Relaxed structures: Fm-3m LiF(100) on I-4 ZnAl2Se4(001)

8 cells of LiF(100) on 2 of ZnAl2Se4(001), with [010] along [110]; the film is strained by −1.2% and −1.2% in the plane and +1.0% along its normal. The learned potential PET-MAD placed the film on the substrate, for up to three pairs of terminations. DFT then relaxed up to 6 Å on each side of the interface, with the rest of the substrate held and the rest of the film rigid, and the same atoms of each slab alone.

The interface (16 Al, 72 F, 72 Li, 32 Se and 8 Zn atoms), relaxed in r2SCAN+rVV10:
200
Lattice="5.5429 5.5429 0 -5.5429 5.5429 0 0 0 51.84" pbc="T T F"
Se -1.39 4.227 6.676
Se -4.158 6.855 6.676
Se 1.331 6.907 7.015
Se -1.336 9.724 7.015
Zn -2.77 3.084 8.169
Al -5.259 5.55 8.205
Al -0.287 5.534 8.205
Al 2.771 5.546 8.201
Zn -2.784 8.005 8.171
Se -1.294 1.346 9.624
Se 1.293 4.197 9.621
Se -4.074 4.261 9.847
Se -1.47 6.825 9.845
Al -0.002 8.313 11.007
Al -0.002 2.77 11.126
Se -1.46 4.175 12.307
Se 4.083 4.175 12.307
Se -4.083 6.911 12.307
Se 1.46 6.911 12.307
Zn 0 0 13.742
Al -2.771 2.772 13.742
Al 2.771 2.771 13.742
Zn 0 5.543 13.742
Se -1.368 1.46 15.177
Se 1.368 4.083 15.177
Se -1.368 7.003 15.177
Se 1.368 9.626 15.177
Al -2.772 5.543 16.455
Al 2.771 5.543 16.455
Se 1.312 1.403 17.733
Se -1.312 4.14 17.733
Se 1.312 6.946 17.733
Se -1.312 9.683 17.733
Al 0 0 19.168
Zn -2.771 2.772 19.168
Zn 2.771 2.771 19.168
Al 0 5.543 19.168
Se -4.14 4.231 20.602
Se 1.403 4.231 20.602
Se -1.403 6.855 20.602
Se 4.14 6.855 20.602
Al 0.002 2.769 21.885
Al -0.008 8.313 21.892
Se -1.462 4.198 23.153
Se 4.062 4.186 23.157
Se -4.075 6.907 23.177
Se 1.435 6.904 23.187
Al -2.667 2.691 24.578
Al 2.651 2.895 24.618
Zn 0.089 5.418 24.633
Zn 5.428 5.639 24.584
Se -1.367 7.067 25.988
Se 1.351 9.554 25.965
Se 3.968 6.827 26.063
Se 1.336 4.053 26.157
Al -2.996 5.728 26.949
F -4.293 6.325 27.979
Li -0.537 1.825 28.261
F -2.126 5.321 28.47
Li 2.068 4.344 28.692
Li 2.294 6.913 28.756
Li -0.518 7.154 28.784
F 0.703 5.739 29.031
Li -0.814 9.695 29.014
F -1.986 2.784 29.078
Li -3.344 3.952 29.135
Li -0.591 4.283 29.073
F 3.55 5.554 29.059
F -2.035 8.336 29.082
F 0.69 8.532 29.077
F 0.694 2.998 29.18
Li -3.511 7.372 29.255
Li -1.991 2.794 31.037
F -3.434 4.327 30.995
Li 0.756 5.678 31.006
Li 3.502 5.668 30.993
Li 0.676 2.927 31.106
F -0.712 4.313 31.061
F 2.111 4.264 31.134
F -3.446 6.991 31.056
F -0.694 7.025 31.089
F 2.117 7.054 31.105
Li 0.714 8.396 31.051
Li -2.036 8.454 31.089
F -0.63 9.827 31.073
F -0.617 1.471 31.18
Li -2.038 5.666 31.244
Li -4.856 5.662 31.28
Li -0.687 1.5 33.129
F -2.052 2.897 33.112
F 0.719 2.885 33.122
Li -3.434 4.239 33.145
Li -0.658 4.271 33.126
Li 2.106 4.288 33.097
F 3.499 5.649 33.137
F -2.066 5.654 33.133
F 0.708 5.657 33.121
Li -0.647 7.044 33.116
Li 2.109 7.027 33.094
F -2.05 8.415 33.112
F 0.722 8.435 33.105
Li -0.685 9.805 33.127
F -4.804 5.643 33.151
Li -3.442 7.063 33.155
F -0.669 1.495 35.135
Li -2.055 2.881 35.135
Li 0.716 2.881 35.135
F -3.441 4.266 35.135
F -0.669 4.266 35.135
F 2.102 4.266 35.135
Li -4.827 5.652 35.135
Li -2.055 5.652 35.135
Li 0.716 5.652 35.135
Li 3.488 5.652 35.135
F -3.441 7.038 35.135
F -0.669 7.038 35.135
F 2.102 7.038 35.135
Li -2.055 8.424 35.135
Li 0.716 8.424 35.135
F -0.669 9.809 35.135
Li -0.669 1.495 37.139
F -2.055 2.881 37.139
F 0.716 2.881 37.139
Li -3.441 4.266 37.139
Li -0.669 4.266 37.139
Li 2.102 4.266 37.139
F -4.827 5.652 37.139
F -2.055 5.652 37.139
F 0.716 5.652 37.139
F 3.488 5.652 37.139
Li -3.441 7.038 37.139
Li -0.669 7.038 37.139
Li 2.102 7.038 37.139
F -2.055 8.424 37.139
F 0.716 8.424 37.139
Li -0.669 9.809 37.139
F -0.669 1.495 39.142
Li -2.055 2.881 39.142
Li 0.716 2.881 39.142
F -3.441 4.266 39.142
F -0.669 4.266 39.142
F 2.102 4.266 39.142
Li -4.827 5.652 39.142
Li -2.055 5.652 39.142
Li 0.716 5.652 39.142
Li 3.488 5.652 39.142
F -3.441 7.038 39.142
F -0.669 7.038 39.142
F 2.102 7.038 39.142
Li -2.055 8.424 39.142
Li 0.716 8.424 39.142
F -0.669 9.809 39.142
Li -0.669 1.495 41.146
F -2.055 2.881 41.146
F 0.716 2.881 41.146
Li -3.441 4.266 41.146
Li -0.669 4.266 41.146
Li 2.102 4.266 41.146
F -4.827 5.652 41.146
F -2.055 5.652 41.146
F 0.716 5.652 41.146
F 3.488 5.652 41.146
Li -3.441 7.038 41.146
Li -0.669 7.038 41.146
Li 2.102 7.038 41.146
F -2.055 8.424 41.146
F 0.716 8.424 41.146
Li -0.669 9.809 41.146
F -0.666 1.495 43.153
Li -2.052 2.882 43.162
Li 0.72 2.882 43.162
F -3.438 4.266 43.153
F -0.667 4.266 43.153
F 2.105 4.266 43.153
Li -4.823 5.653 43.162
Li -2.052 5.653 43.162
Li 0.72 5.653 43.162
Li 3.491 5.653 43.162
F -3.438 7.038 43.153
F -0.667 7.038 43.153
F 2.105 7.038 43.153
Li -2.052 8.425 43.162
Li 0.72 8.425 43.162
F -0.667 9.809 43.153
Li -0.667 1.493 45.111
Li -3.439 4.265 45.111
Li -0.667 4.265 45.111
Li 2.104 4.264 45.111
Li -3.439 7.036 45.111
Li -0.667 7.036 45.111
Li 2.104 7.036 45.111
Li -0.667 9.807 45.111
F -2.05 2.88 45.194
F 0.721 2.88 45.194
F -4.822 5.652 45.194
F -2.05 5.652 45.194
F 0.721 5.652 45.194
F 3.493 5.652 45.194
F -2.05 8.423 45.194
F 0.721 8.423 45.194

The strained slab of Fm-3m LiF(100) alone (72 F and 72 Li atoms), relaxed in r2SCAN+rVV10:
144
Lattice="5.5429 5.5429 0 -5.5429 5.5429 0 0 0 30.24" pbc="T T F"
Li -0.684 1.482 7.137
F -2.071 2.871 7.079
F 0.701 2.87 7.08
Li -3.457 4.257 7.138
Li -0.687 4.256 7.14
Li 2.086 4.255 7.137
F -4.842 5.641 7.079
F -2.071 5.641 7.08
F 0.701 5.641 7.079
F 3.472 5.642 7.079
Li -3.455 7.028 7.141
Li -0.685 7.026 7.14
Li 2.086 7.027 7.138
F -2.071 8.413 7.08
F 0.7 8.412 7.079
Li -0.686 9.796 7.139
F -0.686 1.485 9.107
Li -2.072 2.87 9.094
Li 0.699 2.87 9.094
F -3.457 4.256 9.107
F -0.686 4.256 9.107
F 2.086 4.256 9.107
Li -4.844 5.641 9.095
Li -2.073 5.641 9.097
Li 0.699 5.641 9.096
Li 3.47 5.642 9.095
F -3.457 7.028 9.108
F -0.685 7.027 9.107
F 2.086 7.028 9.107
Li -2.072 8.413 9.097
Li 0.699 8.413 9.095
F -0.686 9.799 9.107
Li -0.688 1.485 11.112
F -2.072 2.871 11.112
F 0.699 2.871 11.112
Li -3.459 4.256 11.112
Li -0.688 4.256 11.112
Li 2.083 4.256 11.112
F -4.844 5.642 11.112
F -2.072 5.642 11.112
F 0.699 5.643 11.112
F 3.471 5.643 11.112
Li -3.46 7.028 11.112
Li -0.688 7.028 11.112
Li 2.084 7.028 11.112
F -2.072 8.414 11.112
F 0.699 8.414 11.112
Li -0.688 9.8 11.112
F -0.688 1.486 13.119
Li -2.073 2.872 13.119
Li 0.698 2.872 13.119
F -3.459 4.258 13.119
F -0.688 4.258 13.119
F 2.084 4.258 13.119
Li -4.845 5.643 13.119
Li -2.073 5.643 13.119
Li 0.698 5.643 13.119
Li 3.47 5.643 13.119
F -3.459 7.029 13.119
F -0.688 7.029 13.119
F 2.084 7.029 13.119
Li -2.073 8.415 13.119
Li 0.698 8.415 13.119
F -0.688 9.8 13.119
Li -0.688 1.486 15.122
F -2.073 2.872 15.122
F 0.698 2.872 15.122
Li -3.459 4.258 15.122
Li -0.688 4.258 15.122
Li 2.084 4.258 15.122
F -4.845 5.643 15.122
F -2.073 5.643 15.122
F 0.698 5.643 15.122
F 3.47 5.643 15.122
Li -3.459 7.029 15.122
Li -0.688 7.029 15.122
Li 2.084 7.029 15.122
F -2.073 8.415 15.122
F 0.698 8.415 15.122
Li -0.688 9.8 15.122
F -0.688 1.486 17.126
Li -2.073 2.872 17.126
Li 0.698 2.872 17.126
F -3.459 4.258 17.126
F -0.688 4.258 17.126
F 2.084 4.258 17.126
Li -4.845 5.643 17.126
Li -2.073 5.643 17.126
Li 0.698 5.643 17.126
Li 3.47 5.643 17.126
F -3.459 7.029 17.126
F -0.688 7.029 17.126
F 2.084 7.029 17.126
Li -2.073 8.415 17.126
Li 0.698 8.415 17.126
F -0.688 9.8 17.126
Li -0.688 1.486 19.13
F -2.073 2.872 19.13
F 0.698 2.872 19.13
Li -3.459 4.258 19.13
Li -0.688 4.258 19.13
Li 2.084 4.258 19.13
F -4.845 5.643 19.13
F -2.073 5.643 19.13
F 0.698 5.643 19.13
F 3.47 5.643 19.13
Li -3.459 7.029 19.13
Li -0.688 7.029 19.13
Li 2.084 7.029 19.13
F -2.073 8.415 19.13
F 0.698 8.415 19.13
Li -0.688 9.8 19.13
F -0.685 1.486 21.136
Li -2.07 2.873 21.145
Li 0.702 2.873 21.145
F -3.456 4.257 21.136
F -0.685 4.257 21.136
F 2.087 4.257 21.136
Li -4.841 5.644 21.145
Li -2.07 5.644 21.145
Li 0.702 5.644 21.145
Li 3.473 5.644 21.145
F -3.456 7.029 21.136
F -0.685 7.029 21.136
F 2.087 7.029 21.136
Li -2.07 8.416 21.145
Li 0.702 8.416 21.145
F -0.685 9.8 21.136
Li -0.686 1.484 23.095
Li -3.457 4.256 23.095
Li -0.686 4.256 23.095
Li 2.086 4.256 23.095
Li -3.457 7.027 23.095
Li -0.686 7.027 23.095
Li 2.086 7.027 23.095
Li -0.686 9.799 23.095
F -2.069 2.871 23.178
F 0.703 2.871 23.178
F -4.84 5.643 23.178
F -2.069 5.643 23.178
F 0.703 5.643 23.178
F 3.474 5.643 23.178
F -2.069 8.414 23.178
F 0.703 8.414 23.178
